Relaxed structures: Fm-3m Th(100) on F-43m BAs(110)

4 cells of Th(100) on 3 of BAs(110), with [001] along [001]; the film is strained by +1.0% and −4.8% in the plane and +4.3% along its normal. The learned potential PET-MAD placed the film on the substrate, for up to three pairs of terminations. DFT then relaxed up to 6 Å on each side of the interface, with the rest of the substrate held and the rest of the film rigid, and the same atoms of each slab alone.

The interface (As42B42Th20), relaxed in r2SCAN+rVV10:
104
Lattice="0 4.7805 0 -10.1409 0 0 0 0 48" pbc="T T F"
As -6.764 1.116 6.803
As -3.384 1.116 6.803
As -0.003 1.116 6.803
B -8.454 2.119 7.33
B -5.073 2.119 7.33
B -1.693 2.119 7.33
As -8.451 3.611 8.644
As -5.071 3.611 8.644
As -1.69 3.611 8.644
B -6.762 4.776 8.629
B -3.381 4.776 8.629
B -0.001 4.776 8.629
As -10.138 1.188 10.331
As -6.758 1.188 10.331
As -3.378 1.188 10.331
B -8.448 2.383 10.347
B -5.068 2.383 10.347
B -1.688 2.383 10.347
B -6.761 0 12.023
B -3.38 0 12.023
B 0 0 12.023
As -8.451 3.585 12.023
As -5.07 3.585 12.023
As -1.69 3.585 12.023
As -6.761 1.195 13.713
As -3.38 1.195 13.713
As 0 1.195 13.713
B -8.451 2.39 13.713
B -5.07 2.39 13.713
B -1.69 2.39 13.713
B -6.761 0 15.403
B -3.38 0 15.403
B 0 0 15.403
As -8.451 3.585 15.403
As -5.07 3.585 15.403
As -1.69 3.585 15.403
As -6.761 1.195 17.093
As -3.38 1.195 17.093
As 0 1.195 17.093
B -8.451 2.39 17.093
B -5.07 2.39 17.093
B -1.69 2.39 17.093
B -6.761 0 18.783
B -3.38 0 18.783
B 0 0 18.783
As -8.451 3.585 18.783
As -5.07 3.585 18.783
As -1.69 3.585 18.783
As -6.761 1.195 20.473
As -3.38 1.195 20.473
As 0 1.195 20.473
B -8.451 2.39 20.473
B -5.07 2.39 20.473
B -1.69 2.39 20.473
B -6.761 0 22.163
B -3.38 0 22.163
B 0 0 22.163
As -8.451 3.585 22.163
As -5.07 3.585 22.163
As -1.69 3.585 22.163
As -6.761 1.195 23.854
As -3.38 1.195 23.854
As 0 1.195 23.854
B -8.451 2.39 23.854
B -5.07 2.39 23.854
B -1.69 2.39 23.854
As -8.448 3.587 25.542
As -5.073 3.587 25.542
As -1.69 3.589 25.515
B -10.132 4.773 25.541
B -3.389 4.773 25.542
B -6.76 0.007 25.558
B -1.69 2.33 27.125
B -8.454 2.396 27.224
B -5.068 2.396 27.225
As -6.761 1.225 27.267
As -3.377 1.178 27.253
As -0.004 1.178 27.253
As -1.692 3.463 28.776
As -8.46 3.624 28.937
As -5.061 3.625 28.938
B -6.762 0.1 28.973
B -3.298 4.763 28.963
B -0.082 4.762 28.963
Th -9.229 1.521 30.984
Th -4.263 1.529 30.991
Th -6.754 3.914 31.488
Th -1.673 4.157 31.465
Th -6.746 1.62 33.928
Th -1.678 1.671 33.886
Th -9.289 4.013 33.861
Th -4.205 4.013 33.857
Th -9.278 1.628 36.386
Th -4.208 1.628 36.386
Th -6.743 4.018 36.386
Th -1.673 4.018 36.386
Th -6.745 1.634 38.901
Th -1.674 1.634 38.901
Th -9.28 4.024 38.901
Th -4.209 4.024 38.901
Th -9.304 1.637 41.322
Th -4.233 1.637 41.322
Th -6.768 4.027 41.322
Th -1.698 4.027 41.322

The strained slab of Fm-3m Th(100) alone (Th20), relaxed in r2SCAN+rVV10:
20
Lattice="0 4.7805 0 -10.1409 0 0 0 0 23.04" pbc="T T F"
Th -9.271 1.617 6.431
Th -4.2 1.617 6.431
Th -6.735 4.007 6.431
Th -1.665 4.007 6.431
Th -6.737 1.617 8.937
Th -1.667 1.617 8.937
Th -9.272 4.007 8.937
Th -4.202 4.007 8.937
Th -9.267 1.613 11.502
Th -4.197 1.613 11.502
Th -6.732 4.004 11.502
Th -1.661 4.004 11.502
Th -6.734 1.62 14.017
Th -1.663 1.62 14.017
Th -9.269 4.01 14.017
Th -4.198 4.01 14.017
Th -9.293 1.623 16.438
Th -4.222 1.623 16.438
Th -6.757 4.013 16.438
Th -1.687 4.013 16.438
